Relaxed surfaces of HfTa2N4 (C2/m)

Miller indices refer to the conventional cell with roughly a = 10.2 Å, b = 3.1 Å, c = 5.3 Å, beta = 100.0°. A slab's termination, or an adsorbate's site, needn't be the most stable one. Unless it was free, the lattice is the bulk crystal's, which may come from another functional.

A (201) slab (3 Hf, 12 N and 6 Ta atoms), relaxed in RPBE:
21
Lattice="3.1183 0 0 -1.5591 8.3504 0 0 0 24.0812" pbc="T T F"
N 1.559 4.199 7.571
Ta 0 5.4 8.131
N 1.559 6.944 8.185
Hf 1.559 0.043 8.842
N 0 1.641 8.996
Ta 1.559 3.081 9.32
N 0 4.591 9.882
N 0 8.036 10.831
Ta 0 1.157 11.344
N 1.559 2.708 11.517
Hf 0 4.239 12.041
N 1.559 5.77 12.564
Ta 0 7.32 12.737
N 0 0.441 13.25
N 0 3.886 14.199
Ta 1.559 5.397 14.761
N 0 6.836 15.085
Hf 0 0.084 15.24
N 1.559 1.534 15.897
Ta 0 3.078 15.95
N 1.559 4.279 16.51
